Relaxed structures from a DFT study of these cases:
- an inhibitor layer of (diethylamino)trimethylsilane (bound by SiMe3(NEt2) → SiC7H18N* + ½ H2) on bare Cu(111)
- a full inhibitor layer of (diethylamino)trimethylsilane (bound by SiMe3(NEt2) → SiC7H18N* + ½ H2) on bare Cu(111)

They can include metastable forms and reference structures, such as a clean host or a free molecule. Learned potentials proposed many of the starting structures, and made any amorphous part.

A slab (C35Cu108H90N5Si5), relaxed in r2SCAN+rVV10 with the first 54 atoms held:
243
Lattice="13.0813 0 0 -6.5407 11.3288 0 0 0 25" pbc="T T F"
Cu 2.907 0 6
Cu 7.267 0 6
Cu 11.628 0 6
Cu 0.727 1.259 6
Cu 5.087 1.259 6
Cu 9.448 1.259 6
Cu -1.454 2.518 6
Cu 2.907 2.518 6
Cu 7.267 2.518 6
Cu 0.727 3.776 6
Cu 5.087 3.776 6
Cu 9.448 3.776 6
Cu -1.454 5.035 6
Cu 2.907 5.035 6
Cu 7.267 5.035 6
Cu -3.634 6.294 6
Cu 0.727 6.294 6
Cu 5.087 6.294 6
Cu -1.454 7.553 6
Cu 2.907 7.553 6
Cu 7.267 7.553 6
Cu -3.634 8.811 6
Cu 0.727 8.811 6
Cu 5.087 8.811 6
Cu -5.814 10.07 6
Cu -1.453 10.07 6
Cu 2.907 10.07 6
Cu 1.454 0 8.056
Cu 5.814 0 8.056
Cu 10.174 0 8.056
Cu -0.727 1.259 8.056
Cu 3.634 1.259 8.056
Cu 7.994 1.259 8.056
Cu 1.454 2.518 8.056
Cu 5.814 2.518 8.056
Cu 10.174 2.518 8.056
Cu -0.727 3.776 8.056
Cu 3.634 3.776 8.056
Cu 7.994 3.776 8.056
Cu -2.907 5.035 8.056
Cu 1.454 5.035 8.056
Cu 5.814 5.035 8.056
Cu -0.727 6.294 8.056
Cu 3.634 6.294 8.056
Cu 7.994 6.294 8.056
Cu -2.907 7.553 8.056
Cu 1.454 7.553 8.056
Cu 5.814 7.553 8.056
Cu -5.087 8.811 8.056
Cu -0.727 8.811 8.056
Cu 3.634 8.811 8.056
Cu -2.907 10.07 8.056
Cu 1.454 10.07 8.056
Cu 5.814 10.07 8.056
Cu 2.174 1.243 10.102
Cu 6.53 1.247 10.092
Cu 10.899 1.245 10.1
Cu -0.007 2.505 10.104
Cu 4.351 2.507 10.1
Cu 8.715 2.504 10.091
Cu 2.173 3.763 10.102
Cu 6.529 3.767 10.095
Cu 10.895 3.762 10.104
Cu -0.005 5.02 10.102
Cu 4.351 5.026 10.103
Cu 8.71 5.019 10.103
Cu -2.186 6.276 10.098
Cu 2.172 6.281 10.103
Cu 6.529 6.279 10.102
Cu -0.007 7.534 10.101
Cu 4.353 7.538 10.108
Cu 8.713 7.542 10.099
Cu -2.189 8.795 10.101
Cu 2.174 8.791 10.096
Cu 6.532 8.799 10.099
Cu -4.368 10.058 10.105
Cu -0.012 10.051 10.094
Cu 4.357 10.056 10.095
Cu -2.191 11.313 10.098
Cu 2.176 11.317 10.089
Cu 6.536 11.317 10.098
Cu 0.718 1.242 12.142
Cu 5.067 1.239 12.13
Cu 9.442 1.244 12.129
Cu 2.896 2.496 12.148
Cu 7.261 2.507 12.117
Cu 5.076 3.76 12.143
Cu 9.437 3.752 12.146
Cu -1.457 5.014 12.146
Cu 2.895 5.019 12.141
Cu 9.439 6.274 12.121
Cu -1.463 7.533 12.141
Cu 7.256 7.531 12.131
Cu -3.643 8.797 12.148
Cu 0.719 8.79 12.131
Cu 5.076 8.794 12.147
Cu 2.896 10.047 12.115
Cu -1.469 10.052 12.142
Cu 7.255 10.055 12.142
Cu 0.718 11.305 12.111
Cu 5.081 11.309 12.145
Cu 11.619 2.497 12.157
Cu 0.717 3.757 12.153
Cu 7.25 5.015 12.152
Cu 0.718 6.271 12.156
Cu 5.077 6.276 12.168
Cu 2.899 7.531 12.161
Cu -3.645 11.31 12.161
H 6.914 1.123 14.368
H 8.997 0.564 14.453
H -3.033 6.182 14.528
H 0.256 8.465 14.511
H 4.389 10.502 14.743
H 1.681 2.797 14.837
H 2.748 4.985 14.807
H 6.216 9.516 14.848
H 4.064 3.873 14.933
H 8.424 6.701 14.882
H 0.111 1.565 14.967
H 6.18 2.584 14.973
H 6.681 7.851 14.952
H -5.181 9.128 15.044
H 1.439 0.413 15.078
H 10.69 3.697 15.065
H -1.142 6.522 15.126
H 3.084 9.419 15.069
C 6.621 1.634 15.291
H 8.939 5.081 15.333
C 9.258 6.126 15.284
H -0.027 10.009 15.279
H -2.371 10.53 15.313
C 9.211 0.138 15.436
H -0.699 3.612 15.446
C 6.906 8.83 15.388
C 3.184 4.24 15.489
C 0.127 8.948 15.486
C 3.581 10.319 15.468
C 0.607 0.857 15.631
H 1.089 6.519 15.635
H -1.931 8.55 15.563
H 8.476 2.626 15.679
C 2.233 3.149 15.705
H 5.575 5.474 15.668
H 12.966 0.069 15.848
H 5.855 1.035 15.78
C -1.694 3.449 15.871
H 4.71 7.64 15.977
H 1.053 8.828 16.046
H 11.284 2.375 16.059
C 7.814 1.909 16.178
C -0.961 6.79 16.183
C -1.066 8.324 16.199
C -2.691 10.7 16.344
H 3.595 0.432 16.414
H 3.519 4.727 16.403
H 6.96 6.225 16.431
H 4 10.088 16.447
N 8.625 0.702 16.482
C 0.446 6.289 16.486
H -3.603 10.119 16.512
H 0.472 5.205 16.607
C 5.919 5.951 16.588
C -3.354 6.662 16.629
H -3.36 7.754 16.624
N 2.045 2.539 16.869
C 5.098 7.206 16.904
C 6.82 8.892 16.851
C 1.04 1.449 16.95
N -2.006 6.199 17.04
H 7.497 2.342 17.124
H 5.137 3.146 17.136
H -0.715 10.919 17.161
Si -1.998 4.485 17.395
H 5.886 5.228 17.404
H 9.021 6.379 17.409
H 0.871 6.754 17.375
H 7.47 9.562 17.398
C -1.634 10.354 17.388
H 0.177 1.844 17.493
H 8.562 4.268 17.522
H 4.232 6.966 17.528
N -1.326 8.927 17.526
H 1.468 0.661 17.575
N 5.897 8.225 17.602
H 4.996 1.577 17.911
H 2.598 9.007 17.873
H 11.113 1.292 18.011
C 4.785 2.639 18.033
C 9.428 4.044 18.144
H 0.908 9.501 18.053
Si 8.912 0.157 18.173
H 2.27 5.347 18.159
H 9.452 2.967 18.308
H 4.784 10.898 18.294
Si 2.982 2.939 18.366
C 1.929 9.703 18.382
H -1.981 10.729 18.351
H 0.237 4.08 18.536
C 10.721 0.438 18.565
C -0.82 3.962 18.767
H 5.374 3.004 18.881
C 2.74 4.714 18.91
H -1 2.905 18.977
H 6.752 0.895 19.11
H 9.286 4.513 19.121
H 3.716 5.148 19.146
H -3.849 7.774 19.066
Si -1.409 8.268 19.142
H 0.039 6.208 19.17
H 7.595 6.158 19.236
C 7.799 1.098 19.336
H 7.939 2.176 19.367
Si 6.056 8.129 19.37
H 2.613 0.748 19.518
H 1.972 9.486 19.451
H 10.866 0.633 19.632
H -4.94 9.526 19.564
H 6.673 10.512 19.64
C 2.392 1.799 19.715
H -1.029 4.506 19.69
H -2.962 6.387 19.673
C -0.021 7.143 19.712
C -3.018 7.474 19.702
H 0.955 7.625 19.672
H 2.125 4.771 19.812
H 5.979 5.689 19.771
H 3.631 7.636 19.785
H 1.322 1.898 19.907
C 6.75 6.46 19.851
C 7.118 9.558 19.934
H -0.395 10.373 20.144
C 4.402 8.277 20.216
H 4.033 9.302 20.216
H 7.991 0.708 20.341
C -1.247 9.724 20.346
H -2.14 10.351 20.409
H 2.917 2.077 20.634
H -3.253 7.779 20.727
H -0.229 6.904 20.761
H 7.086 6.481 20.892
H 7.167 9.542 21.027
H 4.532 7.969 21.259
H -1.1 9.29 21.341

A slab (C35Cu108H90N5Si5, net moment 1.8 μB), relaxed in r2SCAN+rVV10 with the first 54 atoms held:
243
Lattice="13.0813 0 0 -6.5407 11.3288 0 0 0 25" pbc="T T F"
Cu 2.907 0 6
Cu 7.267 0 6
Cu 11.628 0 6
Cu 0.727 1.259 6
Cu 5.087 1.259 6
Cu 9.448 1.259 6
Cu -1.454 2.518 6
Cu 2.907 2.518 6
Cu 7.267 2.518 6
Cu 0.727 3.776 6
Cu 5.087 3.776 6
Cu 9.448 3.776 6
Cu -1.454 5.035 6
Cu 2.907 5.035 6
Cu 7.267 5.035 6
Cu -3.634 6.294 6
Cu 0.727 6.294 6
Cu 5.087 6.294 6
Cu -1.454 7.553 6
Cu 2.907 7.553 6
Cu 7.267 7.553 6
Cu -3.634 8.811 6
Cu 0.727 8.811 6
Cu 5.087 8.811 6
Cu -5.814 10.07 6
Cu -1.453 10.07 6
Cu 2.907 10.07 6
Cu 1.454 0 8.056
Cu 5.814 0 8.056
Cu 10.174 0 8.056
Cu -0.727 1.259 8.056
Cu 3.634 1.259 8.056
Cu 7.994 1.259 8.056
Cu 1.454 2.518 8.056
Cu 5.814 2.518 8.056
Cu 10.174 2.518 8.056
Cu -0.727 3.776 8.056
Cu 3.634 3.776 8.056
Cu 7.994 3.776 8.056
Cu -2.907 5.035 8.056
Cu 1.454 5.035 8.056
Cu 5.814 5.035 8.056
Cu -0.727 6.294 8.056
Cu 3.634 6.294 8.056
Cu 7.994 6.294 8.056
Cu -2.907 7.553 8.056
Cu 1.454 7.553 8.056
Cu 5.814 7.553 8.056
Cu -5.087 8.811 8.056
Cu -0.727 8.811 8.056
Cu 3.634 8.811 8.056
Cu -2.907 10.07 8.056
Cu 1.454 10.07 8.056
Cu 5.814 10.07 8.056
Cu 2.173 1.244 10.102
Cu 6.529 1.247 10.094
Cu 10.898 1.247 10.096
Cu -0.008 2.505 10.103
Cu 4.35 2.507 10.1
Cu 8.712 2.505 10.092
Cu 2.172 3.763 10.102
Cu 6.529 3.766 10.095
Cu 10.893 3.762 10.103
Cu -0.007 5.02 10.101
Cu 4.35 5.025 10.102
Cu 8.709 5.02 10.103
Cu -2.188 6.277 10.099
Cu 2.171 6.28 10.102
Cu 6.53 6.28 10.103
Cu -0.008 7.535 10.1
Cu 4.352 7.538 10.105
Cu 8.711 7.541 10.101
Cu -2.19 8.795 10.1
Cu 2.173 8.793 10.097
Cu 6.532 8.799 10.1
Cu -4.368 10.058 10.103
Cu -0.013 10.052 10.095
Cu 4.355 10.056 10.096
Cu -2.191 11.314 10.098
Cu 2.174 11.316 10.09
Cu 6.536 11.316 10.098
Cu 0.715 1.242 12.14
Cu 5.066 1.238 12.133
Cu 9.44 1.243 12.122
Cu 2.894 2.497 12.147
Cu 7.257 2.505 12.121
Cu 0.715 3.757 12.15
Cu 5.074 3.759 12.141
Cu 9.434 3.753 12.144
Cu -1.46 5.014 12.144
Cu 2.892 5.018 12.141
Cu 7.249 5.015 12.149
Cu 9.436 6.274 12.127
Cu -1.466 7.532 12.138
Cu 7.252 7.533 12.138
Cu -3.645 8.796 12.147
Cu 0.717 8.789 12.13
Cu 5.074 8.791 12.145
Cu 2.894 10.048 12.123
Cu -1.471 10.052 12.141
Cu 7.255 10.052 12.142
Cu 0.716 11.305 12.115
Cu 5.079 11.31 12.135
Cu 11.616 2.497 12.154
Cu 0.715 6.27 12.153
Cu 5.075 6.275 12.16
Cu 2.896 7.531 12.155
Cu -3.646 11.309 12.155
H 7.001 1.247 14.394
H 9.1 0.735 14.519
H -3.042 6.203 14.547
H 0.277 8.45 14.507
H 4.388 10.557 14.711
H 2.833 5.03 14.816
H 1.723 2.876 14.874
H 8.414 6.713 14.929
H 0.17 1.614 14.968
H 6.222 2.675 15.03
H 6.166 9.488 15.029
H 1.513 0.477 15.094
H 10.676 3.699 15.112
H 4.156 3.94 15.081
H -1.119 6.533 15.142
H 6.738 7.856 15.15
H -5.202 9.194 15.185
H 3.107 9.503 15.23
H -0.001 10.012 15.246
C 6.672 1.722 15.323
C 9.26 6.144 15.314
H -2.354 10.557 15.316
H 8.948 5.098 15.375
C 9.282 0.259 15.484
H -0.704 3.635 15.476
C 3.231 4.315 15.547
C 0.151 8.954 15.472
C 3.642 10.426 15.504
C 0.666 0.907 15.634
H -1.909 8.568 15.571
C 6.907 8.859 15.552
C 2.27 3.222 15.745
H 1.117 6.538 15.665
H -0.047 0.108 15.836
H 5.901 1.094 15.767
H 8.499 2.726 15.806
C -1.695 3.464 15.909
H 5.633 5.513 15.873
H 1.08 8.845 16.03
H 11.298 2.392 16.109
C -0.94 6.807 16.198
H 4.724 7.668 16.162
C -1.039 8.343 16.203
C 7.836 1.979 16.256
H 3.647 0.474 16.42
C -2.651 10.739 16.352
N 8.652 0.775 16.541
H 3.496 4.843 16.463
C 0.465 6.306 16.509
H -3.564 10.169 16.547
H 4.146 10.257 16.457
H 0.492 5.221 16.628
H -3.335 7.781 16.634
H 6.997 6.285 16.658
C -3.334 6.69 16.65
C 5.955 6.001 16.795
N 2.086 2.583 16.905
C 1.072 1.5 16.963
C 6.848 8.935 17.028
N -1.987 6.223 17.055
C 5.116 7.251 17.094
H -0.65 10.938 17.118
H 7.483 2.377 17.205
H 5.175 3.226 17.216
Si -1.983 4.512 17.433
H 9.046 6.42 17.439
H 0.884 6.768 17.402
C -1.572 10.391 17.373
H 0.194 1.895 17.482
N -1.281 8.961 17.524
H 1.478 0.708 17.595
H 8.571 4.323 17.617
H 5.914 5.282 17.613
H 7.479 9.634 17.56
H 4.248 6.999 17.71
N 5.885 8.291 17.79
H 2.677 9.062 17.847
H 5.031 1.62 17.917
H 0.97 9.505 18.044
H 11.16 1.296 18.061
C 4.817 2.675 18.084
Si 8.939 0.19 18.213
C 9.452 4.09 18.212
H 2.327 5.38 18.251
H -1.89 10.782 18.339
Si 3.009 2.956 18.408
H 9.468 3.012 18.378
C 1.987 9.723 18.374
H 4.801 10.909 18.412
H 0.265 4.109 18.546
C 10.745 0.468 18.635
C -0.789 3.989 18.788
H -0.967 2.931 18.995
H 5.395 3.002 18.953
C 2.756 4.717 19.002
H -3.845 7.901 19.064
Si -1.389 8.318 19.147
H 6.773 0.929 19.154
H 9.343 4.56 19.192
H 0.038 6.242 19.193
H 3.722 5.135 19.301
C 7.822 1.106 19.392
H 7.614 6.233 19.423
H 2.043 9.478 19.437
H 2.647 0.737 19.507
H 7.981 2.182 19.453
Si 6.048 8.184 19.544
H -2.998 6.475 19.639
H 10.867 0.699 19.697
C 2.419 1.782 19.729
H -0.99 4.528 19.716
C -0.021 7.178 19.731
C -3.02 7.562 19.69
H 0.959 7.654 19.698
H -4.961 9.592 19.773
H 6.648 10.572 19.827
H 1.346 1.867 19.916
H 2.098 4.75 19.873
H 3.626 7.657 19.949
H 6.008 5.744 19.971
C 6.768 6.527 20.042
C 7.091 9.62 20.129
H -0.336 10.397 20.149
C -1.21 9.776 20.342
H 8.002 0.689 20.388
C 4.388 8.305 20.389
H 4.007 9.326 20.388
H -2.086 10.429 20.391
H 2.936 2.038 20.658
H -3.242 7.851 20.722
H -0.238 6.944 20.779
H 7.109 6.56 21.081
H 7.126 9.606 21.222
H -1.09 9.343 21.34
H 4.512 7.997 21.431

A slab (C35Cu108H90N5Si5), relaxed in r2SCAN+rVV10 with the first 54 atoms held:
243
Lattice="13.0813 0 0 -6.5407 11.3288 0 0 0 25" pbc="T T F"
Cu 2.907 0 6
Cu 7.267 0 6
Cu 11.628 0 6
Cu 0.727 1.259 6
Cu 5.087 1.259 6
Cu 9.448 1.259 6
Cu -1.454 2.518 6
Cu 2.907 2.518 6
Cu 7.267 2.518 6
Cu 0.727 3.776 6
Cu 5.087 3.776 6
Cu 9.448 3.776 6
Cu -1.454 5.035 6
Cu 2.907 5.035 6
Cu 7.267 5.035 6
Cu -3.634 6.294 6
Cu 0.727 6.294 6
Cu 5.087 6.294 6
Cu -1.454 7.553 6
Cu 2.907 7.553 6
Cu 7.267 7.553 6
Cu -3.634 8.811 6
Cu 0.727 8.811 6
Cu 5.087 8.811 6
Cu -5.814 10.07 6
Cu -1.453 10.07 6
Cu 2.907 10.07 6
Cu 1.454 0 8.056
Cu 5.814 0 8.056
Cu 10.174 0 8.056
Cu -0.727 1.259 8.056
Cu 3.634 1.259 8.056
Cu 7.994 1.259 8.056
Cu 1.454 2.518 8.056
Cu 5.814 2.518 8.056
Cu 10.174 2.518 8.056
Cu -0.727 3.776 8.056
Cu 3.634 3.776 8.056
Cu 7.994 3.776 8.056
Cu -2.907 5.035 8.056
Cu 1.454 5.035 8.056
Cu 5.814 5.035 8.056
Cu -0.727 6.294 8.056
Cu 3.634 6.294 8.056
Cu 7.994 6.294 8.056
Cu -2.907 7.553 8.056
Cu 1.454 7.553 8.056
Cu 5.814 7.553 8.056
Cu -5.087 8.811 8.056
Cu -0.727 8.811 8.056
Cu 3.634 8.811 8.056
Cu -2.907 10.07 8.056
Cu 1.454 10.07 8.056
Cu 5.814 10.07 8.056
Cu 2.171 1.247 10.102
Cu 6.532 1.242 10.102
Cu 10.891 1.249 10.105
Cu -0.008 2.507 10.105
Cu 4.35 2.501 10.106
Cu 8.711 2.5 10.1
Cu 2.172 3.762 10.106
Cu 6.527 3.756 10.091
Cu 10.898 3.763 10.102
Cu -0.003 5.021 10.105
Cu 4.35 5.016 10.1
Cu 8.715 5.018 10.088
Cu -2.178 6.281 10.094
Cu 2.172 6.278 10.104
Cu 6.534 6.284 10.092
Cu -0.002 7.538 10.105
Cu 4.35 7.539 10.091
Cu 8.708 7.541 10.094
Cu -2.183 8.797 10.099
Cu 2.172 8.8 10.103
Cu 6.533 8.798 10.089
Cu -4.367 10.059 10.093
Cu -0.006 10.054 10.104
Cu 4.351 10.062 10.096
Cu -2.186 11.313 10.101
Cu 2.171 11.318 10.105
Cu 6.53 11.32 10.098
Cu 0.714 1.242 12.145
Cu 5.077 1.237 12.147
Cu 2.895 2.498 12.149
Cu 7.255 2.497 12.141
Cu 9.44 3.749 12.129
Cu 5.078 3.756 12.149
Cu -1.459 5.015 12.146
Cu 7.251 5.003 12.102
Cu 5.072 6.271 12.119
Cu 9.449 6.274 12.094
Cu -1.461 7.535 12.149
Cu 2.895 7.532 12.138
Cu -3.641 8.794 12.125
Cu 5.073 8.797 12.112
Cu 2.895 10.053 12.143
Cu 7.255 10.053 12.116
Cu -3.642 11.311 12.133
Cu 0.714 11.307 12.147
Cu 5.075 11.314 12.145
Cu 9.436 1.239 12.157
Cu 11.619 2.498 12.154
Cu 0.718 3.756 12.156
Cu 2.896 5.015 12.153
Cu 0.718 6.273 12.155
Cu 7.251 7.537 12.157
Cu 0.717 8.791 12.152
Cu -1.463 10.048 12.151
H 8.247 5.39 14.446
H 5.804 9.547 14.396
H 6.31 6.736 14.494
H -3.778 6.801 14.527
H 4.416 7.536 14.622
H -3.442 10.519 14.759
H -5.069 11.181 14.846
H 6.443 0.253 14.882
H 7.698 2.269 14.946
C 7.215 7.175 14.903
C 8.426 6.327 14.977
H 3.039 3.102 15.136
H -2.564 4.839 15.106
H 1.45 9.462 15.056
H 4.341 5.272 15.228
H 4.775 2.883 15.292
H -1.369 3.622 15.431
C 5.8 9.034 15.381
C -4.256 10.767 15.449
H 0.699 7.923 15.481
C 4.579 8.152 15.512
N 7.086 8.33 15.509
H 3.701 8.79 15.61
H -1.002 9.701 15.628
C 6.89 0.557 15.835
H 0.307 1.991 15.771
C 3.89 3.262 15.807
C 7.624 1.676 15.851
C -2.218 4.14 15.87
H 6.491 4.865 15.862
C 0.984 8.904 15.875
H 11.67 1.674 15.973
H 10.07 3.408 16.044
H 8.67 6.098 16.014
H -2.66 7.9 16.042
H 2.64 0.233 16.114
C 4.014 4.75 16.143
H 5.779 9.808 16.144
H 12.837 0.396 16.246
H 0.526 4.169 16.249
C -0.427 1.46 16.38
H 3.034 5.159 16.389
H 4.655 7.501 16.387
Si -4.747 9.275 16.434
C -0.229 9.645 16.409
H 4.055 11.177 16.373
H 8.15 2.024 16.729
H 3.743 2.662 16.711
H 1.725 8.764 16.665
H 6.241 3.438 16.806
H -1.1 5.677 16.833
C 6.264 4.531 16.886
C -3.276 8.248 16.87
N 0.08 11.004 16.872
C -1.841 4.913 17.122
H 1.767 3.388 17.208
N 4.952 5.06 17.227
H -0.653 9.08 17.242
H 2.529 11.003 17.214
C 0.875 4.01 17.27
H 8.325 4.478 17.439
H -2.722 5.477 17.447
C 3.603 11.116 17.362
H -3.549 7.402 17.502
H -2.665 8.916 17.478
H 10.186 1.935 17.669
H 1.163 4.978 17.681
C 7.394 4.912 17.811
H 2.386 6.726 17.755
C -0.289 1.822 17.856
H 7.514 5.997 17.885
H 3.976 10.215 17.858
H 6.724 10.412 18.036
C 7.497 9.642 18.051
C 10.449 1.021 18.209
H 0.705 1.452 18.152
C -0.162 3.352 18.169
N -1.394 4.152 18.301
H 3.933 0.104 18.351
H 7.047 8.721 18.433
H 3.557 7.776 18.539
H 6.116 2.429 18.568
C 3.045 6.812 18.619
Si -0.124 11.304 18.587
N 11.825 1.117 18.695
H -1.56 7.438 18.706
H 7.246 4.524 18.816
Si 4.314 5.439 18.803
H -4.82 9.951 18.77
H 7.814 2.048 18.881
H 0.09 6.893 18.993
H 9.786 1.009 19.083
C 6.788 1.733 19.071
H 2.741 3.492 19.107
C -1.914 10.997 19.076
H 0.271 3.335 19.173
H 0.887 9.11 19.205
H -2.149 9.936 19.189
C -0.922 6.901 19.407
H 2.419 6.855 19.516
H 2.005 10.433 19.525
H 9.18 5.882 19.611
H 6.186 6.92 19.591
C 0.956 10.136 19.569
C 3.537 3.967 19.681
Si -1.523 5.151 19.74
H 4.291 3.203 19.892
H 4.428 0.141 20.043
C 5.565 6.131 20.017
H 6.608 1.819 20.148
H 1.438 0.371 20.25
H 5.874 9.483 20.189
Si 12.051 0.643 20.346
C 9.774 5.271 20.293
H -0.892 7.477 20.337
H 4.154 9.876 20.252
H 9.292 4.293 20.364
H 6.221 5.384 20.464
H 3.115 4.279 20.642
H 0.652 10.132 20.619
C 5.14 10.152 20.637
H 1.053 2.001 20.794
H 4.986 6.584 20.829
C 0.744 0.957 20.857
H 0.614 4.727 20.929
C -0.443 4.55 21.146
H 10.577 2.525 21.152
H 9.721 5.746 21.276
H -0.563 3.503 21.415
H 9.878 0.948 21.51
C 10.815 1.512 21.475
H 5.124 9.959 21.714
H 0.876 0.637 21.895
H -0.694 5.146 22.028
H 11.191 1.564 22.501

A slab (C7Cu108H18NSi), relaxed in r2SCAN+rVV10 with the first 54 atoms held:
135
Lattice="13.0813 0 0 -6.5407 11.3288 0 0 0 25" pbc="T T F"
Cu 2.907 0 6
Cu 7.267 0 6
Cu 11.628 0 6
Cu 0.727 1.259 6
Cu 5.087 1.259 6
Cu 9.448 1.259 6
Cu -1.454 2.518 6
Cu 2.907 2.518 6
Cu 7.267 2.518 6
Cu 0.727 3.776 6
Cu 5.087 3.776 6
Cu 9.448 3.776 6
Cu -1.454 5.035 6
Cu 2.907 5.035 6
Cu 7.267 5.035 6
Cu -3.634 6.294 6
Cu 0.727 6.294 6
Cu 5.087 6.294 6
Cu -1.454 7.553 6
Cu 2.907 7.553 6
Cu 7.267 7.553 6
Cu -3.634 8.811 6
Cu 0.727 8.811 6
Cu 5.087 8.811 6
Cu -5.814 10.07 6
Cu -1.453 10.07 6
Cu 2.907 10.07 6
Cu 1.454 0 8.056
Cu 5.814 0 8.056
Cu 10.174 0 8.056
Cu -0.727 1.259 8.056
Cu 3.634 1.259 8.056
Cu 7.994 1.259 8.056
Cu 1.454 2.518 8.056
Cu 5.814 2.518 8.056
Cu 10.174 2.518 8.056
Cu -0.727 3.776 8.056
Cu 3.634 3.776 8.056
Cu 7.994 3.776 8.056
Cu -2.907 5.035 8.056
Cu 1.454 5.035 8.056
Cu 5.814 5.035 8.056
Cu -0.727 6.294 8.056
Cu 3.634 6.294 8.056
Cu 7.994 6.294 8.056
Cu -2.907 7.553 8.056
Cu 1.454 7.553 8.056
Cu 5.814 7.553 8.056
Cu -5.087 8.811 8.056
Cu -0.727 8.811 8.056
Cu 3.634 8.811 8.056
Cu -2.907 10.07 8.056
Cu 1.454 10.07 8.056
Cu 5.814 10.07 8.056
Cu 2.175 1.247 10.095
Cu 6.533 1.246 10.103
Cu 10.893 1.249 10.099
Cu -0.013 2.505 10.097
Cu 4.356 2.505 10.101
Cu 8.712 2.504 10.098
Cu 2.173 3.764 10.096
Cu 6.533 3.764 10.103
Cu 10.894 3.761 10.099
Cu -0.008 5.024 10.094
Cu 4.354 5.022 10.101
Cu 8.713 5.023 10.099
Cu -2.189 6.282 10.098
Cu 2.173 6.282 10.1
Cu 6.533 6.282 10.102
Cu -0.01 7.543 10.1
Cu 4.351 7.539 10.102
Cu 8.712 7.542 10.101
Cu -2.188 8.8 10.102
Cu 2.171 8.798 10.102
Cu 6.532 8.797 10.1
Cu -4.367 10.058 10.1
Cu -0.008 10.058 10.103
Cu 4.35 10.055 10.098
Cu -2.187 11.317 10.103
Cu 2.172 11.315 10.1
Cu 6.532 11.315 10.095
Cu 0.719 1.243 12.122
Cu 5.076 1.243 12.145
Cu 9.435 1.242 12.137
Cu 2.895 2.501 12.137
Cu 7.258 2.502 12.146
Cu 0.715 3.759 12.127
Cu 5.076 3.759 12.145
Cu 9.438 3.757 12.132
Cu -1.464 5.018 12.13
Cu 2.895 5.017 12.137
Cu 7.257 5.018 12.143
Cu 0.714 6.278 12.135
Cu 5.076 6.277 12.142
Cu 9.437 6.277 12.139
Cu -1.465 7.536 12.142
Cu 2.894 7.534 12.147
Cu 7.256 7.536 12.143
Cu -3.645 8.795 12.144
Cu 0.714 8.794 12.143
Cu 5.075 8.794 12.142
Cu -1.465 10.054 12.144
Cu 2.895 10.053 12.144
Cu 7.257 10.052 12.136
Cu -3.647 11.314 12.146
Cu 0.717 11.313 12.144
Cu 5.073 11.309 12.126
Cu 11.62 2.496 12.17
H -1.384 4.88 14.479
H 10.636 2.192 14.713
H 1.37 5.072 14.711
H 1.943 1.878 14.775
H 9.466 3.838 14.785
H 0.038 0.555 14.868
H 11.454 0.002 14.953
C 11.629 2.099 15.14
C 12.161 0.729 15.354
C -1.64 4.461 15.473
N -0.907 3.186 15.617
C 9.939 4.356 15.625
H 9.522 5.364 15.632
C 1.413 5 15.804
C 1.926 2.019 15.862
H 2.93 2.352 16.145
H 2.469 5.066 16.079
H -1.234 5.147 16.216
H 0.903 5.87 16.219
H 1.75 1.054 16.336
H 12.294 0.549 16.428
Si 0.756 3.362 16.378
H 9.666 3.855 16.557
C 0.405 3.33 18.208
H 0.024 2.358 18.527
H -0.326 4.09 18.493
H 1.323 3.528 18.767
